Relaxed surfaces of Hf2Ga2N (P63/mmc)

Miller indices refer to the conventional cell with roughly a = 3.2 Å, c = 18.6 Å. A slab's termination, or an adsorbate's site, needn't be the most stable one. Unless it was free, the lattice is the bulk crystal's, which may come from another functional.

A (10-10) slab (16 Ga, 16 Hf and 8 N atoms), relaxed in r2SCAN:
40
Lattice="3.1836 0 0 0 18.8536 0 0 0 26.9473" pbc="T T F"
Ga 1.592 12.89 7.851
Ga 1.592 15.39 7.851
Hf 0 10.659 8.524
Hf 0 17.621 8.524
N 1.592 0.072 9.252
N 1.592 9.355 9.252
Hf 0 1.204 10.278
Hf 0 8.223 10.278
Ga 0 12.912 10.286
Ga 0 15.368 10.286
Hf 1.592 10.704 11.181
Hf 1.592 17.576 11.181
Ga 1.592 3.473 11.263
Ga 1.592 5.954 11.263
N 0 0.015 12.097
N 0 9.412 12.097
Hf 1.592 1.273 13.058
Hf 1.592 8.154 13.058
Ga 1.592 12.923 13.132
Ga 1.592 15.358 13.132
Ga 0 3.496 13.815
Ga 0 5.931 13.815
Hf 0 10.7 13.889
Hf 0 17.58 13.889
N 1.592 9.442 14.85
N 1.592 18.839 14.85
Ga 0 12.899 15.684
Ga 0 15.381 15.684
Hf 0 1.277 15.766
Hf 0 8.149 15.766
Ga 1.592 3.486 16.662
Ga 1.592 5.941 16.662
Hf 1.592 10.63 16.67
Hf 1.592 17.65 16.67
N 0 9.498 17.696
N 0 18.782 17.696
Hf 1.592 1.232 18.423
Hf 1.592 8.195 18.423
Ga 0 3.463 19.096
Ga 0 5.964 19.096

A (0001) slab (4 Ga, 4 Hf and 2 N atoms), relaxed in r2SCAN:
10
Lattice="3.1836 0 0 -1.5918 2.7571 0 0 0 31.3961" pbc="T T F"
Ga 0 1.838 7.51
Hf 1.592 0.919 9.723
N 0 0 11.021
Hf 0 1.838 12.271
Ga 1.592 0.919 14.475
Ga 1.592 0.919 16.921
Hf 0 1.838 19.125
N 0 0 20.375
Hf 1.592 0.919 21.673
Ga 0 1.838 23.886

A (10-11) slab (16 Ga, 16 Hf and 8 N atoms), relaxed in r2SCAN with the first 18 atoms held:
40
Lattice="3.1836 0 0 1.5918 19.0541 0 0 0 26.9556" pbc="T T F"
Ga 3.184 4.816 11.271
N 3.184 17.857 11.321
Ga 1.592 11.845 11.37
Ga 1.592 14.276 11.726
Hf 3.184 9.519 11.959
Hf 1.592 18.979 12.414
N 1.592 8.131 12.685
Hf 3.184 16.336 12.956
Hf 3.184 6.743 13.411
Ga 1.592 1.985 13.644
Ga 1.592 4.417 13.999
N 1.592 17.458 14.049
Ga 3.184 11.446 14.099
Ga 3.184 13.877 14.454
Hf 1.592 9.12 14.687
Hf 3.184 18.58 15.142
N 3.184 7.732 15.413
Hf 1.592 15.937 15.684
Hf 3.184 17.068 7.689
N 1.592 18.297 8.49
Ga 3.183 12.101 8.93
Ga 3.184 14.572 9.191
Hf 1.592 9.837 9.332
Hf 1.592 0.243 9.651
N 3.184 8.443 9.864
Hf 1.592 16.71 10.24
Hf 1.592 7.18 10.697
Ga 3.184 2.353 10.95
Hf 1.592 6.314 16.115
Ga 3.183 1.555 16.39
Ga 1.592 13.114 16.38
Ga 3.183 3.99 16.697
N 3.184 16.987 16.829
Ga 1.592 10.816 17.043
Hf 3.184 8.566 17.449
Hf 1.592 18.122 17.77
N 1.592 7.27 18.257
Ga 1.592 1.143 18.777
Hf 3.184 5.894 18.772
Ga 1.592 3.6 19.134

A (20-21) slab (32 Ga, 32 Hf and 16 N atoms), relaxed in r2SCAN with the first 36 atoms held:
80
Lattice="3.1836 0 0 1.5918 37.8079 0 0 0 27.8996" pbc="T T F"
Hf 1.592 36.007 11.625
Ga 1.592 12.408 11.742
Ga 1.592 14.859 11.921
N 3.184 27.803 11.946
Ga 3.184 2.939 11.971
Ga 3.184 5.39 12.15
Hf 1.592 19.599 12.268
Hf 3.184 10.131 12.497
N 3.184 37.205 12.634
Hf 1.592 26.471 12.77
Hf 3.184 17.002 12.999
Ga 1.592 31.211 13.117
N 1.592 8.799 13.321
Ga 3.184 21.743 13.346
Ga 1.592 33.662 13.296
Ga 3.184 24.194 13.525
Hf 3.184 0.595 13.643
Hf 3.184 28.934 13.872
N 1.592 18.2 14.009
Hf 3.184 7.467 14.145
Hf 3.184 35.806 14.374
Ga 3.184 12.207 14.492
Ga 1.592 2.738 14.721
Ga 3.184 14.658 14.671
N 1.592 27.602 14.696
Ga 1.592 5.189 14.9
Hf 3.184 19.398 15.018
Hf 1.592 9.929 15.247
N 1.592 37.004 15.383
Hf 3.184 26.27 15.52
Hf 1.592 16.801 15.749
Ga 3.184 31.01 15.867
Ga 3.184 33.461 16.046
N 3.184 8.597 16.071
Ga 1.592 21.542 16.096
Ga 1.592 23.993 16.275
Hf 3.184 17.358 7.701
Ga 1.592 31.562 7.952
Ga 1.592 34.058 8.132
N 1.592 18.641 8.407
Hf 3.184 29.289 8.469
Hf 3.184 36.232 8.972
N 1.592 27.934 9.094
Ga 3.184 12.492 9.291
Ga 3.184 14.977 9.376
Hf 3.184 19.725 9.493
N 1.592 37.48 9.786
Hf 1.592 10.262 9.853
Hf 3.184 26.728 10.033
Hf 1.592 17.187 10.27
Ga 3.184 31.409 10.39
N 3.184 8.908 10.484
Ga 1.592 21.919 10.637
Ga 3.184 33.864 10.567
Hf 1.592 0.736 10.888
Ga 1.592 24.386 10.866
Hf 1.592 29.138 11.124
N 3.184 18.42 11.27
Hf 1.592 7.709 11.407
Hf 1.592 0.388 16.395
Ga 1.592 14.027 16.636
Hf 1.592 28.666 16.621
N 3.184 17.941 16.816
Hf 1.592 7.234 16.874
Hf 1.592 35.652 17.12
Ga 3.184 2.508 17.481
Ga 1.592 11.791 17.481
Ga 3.184 4.958 17.623
N 3.184 27.451 17.558
Hf 1.592 19.158 17.664
Hf 3.184 9.58 18.04
Hf 1.592 26.102 18.18
N 3.184 36.706 18.227
Ga 3.184 21.325 18.507
Ga 3.184 23.822 18.696
N 1.592 8.346 18.938
Hf 3.184 0.129 19.052
Hf 3.184 7.009 19.555
Ga 1.592 2.276 19.916
Ga 1.592 4.753 20.094

A (10-12) slab (16 Ga, 16 Hf and 8 N atoms), relaxed in r2SCAN:
40
Lattice="3.1836 0 0 0 19.6434 0 0 0 25.4149" pbc="T T F"
Hf 0 16.271 7.683
Ga 0 11.212 8.151
Hf 1.592 8.935 8.302
N 1.592 17.35 8.64
N 0 7.507 8.679
Ga 0 13.6 8.773
Hf 1.592 6.133 9.304
Ga 0 3.806 9.44
Ga 0 1.411 9.736
Hf 0 18.25 9.911
Hf 1.592 15.552 10.149
Ga 1.592 10.665 10.509
Hf 0 8.29 10.912
Ga 1.592 12.97 11.313
N 1.592 6.757 11.38
N 0 16.572 11.373
Ga 1.592 0.382 11.692
Ga 1.592 2.895 11.903
Hf 0 5.262 11.94
Hf 1.592 17.484 12.619
Hf 0 14.838 12.796
Hf 1.592 7.416 13.475
Ga 0 9.783 13.512
Ga 0 12.296 13.722
N 0 5.92 14.035
N 1.592 15.749 14.042
Ga 0 19.351 14.102
Hf 1.592 4.388 14.503
Ga 0 2.013 14.906
Hf 0 16.769 15.266
Hf 1.592 14.071 15.504
Ga 1.592 11.267 15.679
Ga 1.592 8.871 15.975
Hf 0 6.545 16.111
Ga 1.592 18.722 16.642
N 1.592 5.17 16.736
N 0 14.971 16.775
Hf 0 3.743 17.113
Ga 1.592 1.466 17.263
Hf 1.592 16.05 17.732

A (20-23) slab (32 Ga, 32 Hf and 16 N atoms), relaxed in r2SCAN with the first 34 atoms held:
80
Lattice="3.1836 0 0 1.5918 38.6037 0 0 0 27.3171" pbc="T T F"
Hf 3.184 8.872 11.41
Ga 1.592 13.634 11.514
Hf 3.184 35.199 11.54
Ga 1.592 23.235 11.738
N 1.592 7.436 12.036
Ga 3.184 30.24 12.334
Hf 1.592 18.276 12.532
Ga 1.592 1.238 12.558
Hf 3.184 6 12.662
N 1.592 36.241 12.709
Hf 1.592 27.878 12.756
Hf 3.184 15.602 12.886
Ga 3.184 32.64 12.86
Ga 1.592 3.638 13.084
N 3.184 26.442 13.382
Ga 3.184 10.642 13.68
Ga 3.184 20.244 13.904
Hf 3.184 37.283 13.878
Hf 1.592 25.006 14.008
Hf 1.592 8.281 14.103
N 1.592 16.644 14.056
Ga 3.184 13.043 14.207
Hf 1.592 34.608 14.233
Ga 3.184 22.645 14.431
N 3.184 6.845 14.729
Ga 1.592 29.649 15.027
Hf 3.184 17.686 15.225
Ga 3.184 0.647 15.251
Hf 1.592 5.409 15.355
Hf 3.184 27.287 15.449
N 3.184 35.65 15.402
Hf 1.592 15.011 15.579
Ga 1.592 32.049 15.553
Ga 3.184 3.047 15.778
Hf 3.184 16.722 7.689
Ga 3.184 11.707 8.544
N 1.592 17.89 8.575
Hf 1.592 9.432 8.804
Ga 3.184 14.137 9.005
Hf 1.592 35.722 9.034
N 3.184 8.015 9.231
Hf 3.184 18.805 9.804
Ga 1.592 30.676 9.912
N 3.184 36.863 9.904
Hf 1.592 6.687 9.954
Ga 3.184 4.411 10.247
Hf 1.592 16.183 10.211
Hf 3.184 28.385 10.158
Ga 1.592 33.13 10.317
Ga 3.184 2.045 10.599
N 1.592 26.957 10.59
Ga 1.592 11.242 10.98
Hf 1.592 37.851 11.117
Ga 1.592 20.805 11.252
Hf 3.184 25.637 11.331
N 3.184 17.255 11.378
Ga 1.592 12.184 16.094
N 1.592 25.831 16.073
Ga 1.592 9.846 16.546
Ga 1.592 19.618 16.618
Hf 1.592 36.725 16.557
Hf 3.184 24.38 16.68
Hf 3.184 7.587 16.814
N 3.184 15.98 16.794
Hf 3.184 34.044 16.983
Ga 1.592 22.024 17.1
N 1.592 6.259 17.536
Ga 3.184 31.197 17.478
Ga 1.592 0.15 17.81
Hf 1.592 17.043 17.816
Ga 3.184 28.831 17.893
Hf 3.184 4.848 17.965
Ga 1.592 2.578 18.234
Hf 1.592 26.541 18.157
N 1.592 35.038 18.189
N 3.184 25.194 18.879
Ga 3.184 19.041 18.975
Hf 3.184 36.173 19.068
Hf 1.592 23.784 19.302
Ga 3.184 21.47 19.5

A (0001) slab (16 Ga, 16 Hf and 8 N atoms), relaxed in r2SCAN:
40
Lattice="5.5141 0 0 0 6.3672 0 0 0 31.3961" pbc="T T F"
Ga 3.372 2.459 7.444
Ga 0.615 5.491 7.444
Ga 0.905 1.733 7.465
Ga 3.662 6.218 7.465
Hf 1.907 0.012 9.715
Hf 4.664 1.571 9.715
Hf 1.885 3.208 9.674
Hf 4.642 4.742 9.674
N 2.808 1.606 10.997
N 0.048 3.173 10.986
N 2.805 4.778 10.986
N 0.051 6.344 10.997
Hf 0.967 1.587 12.243
Hf 3.725 3.184 12.237
Hf 0.968 4.766 12.237
Hf 3.725 6.363 12.243
Ga 1.904 0.019 14.447
Ga 4.661 1.564 14.447
Ga 1.871 3.128 14.448
Ga 4.628 4.822 14.448
Ga 4.627 1.639 16.893
Ga 1.904 3.204 16.894
Ga 4.661 4.747 16.894
Ga 1.87 6.311 16.893
Hf 3.724 0.001 19.104
Hf 0.967 1.582 19.104
Hf 3.724 3.179 19.098
Hf 0.966 4.771 19.098
N 0.05 3.16 20.344
N 2.807 4.79 20.344
N 2.804 1.594 20.355
N 0.047 6.356 20.355
Hf 1.906 3.196 21.626
Hf 4.663 4.754 21.626
Hf 1.884 0.025 21.667
Hf 4.641 1.558 21.667
Ga 0.614 2.308 23.897
Ga 3.66 3.034 23.876
Ga 0.903 4.916 23.876
Ga 3.371 5.642 23.897
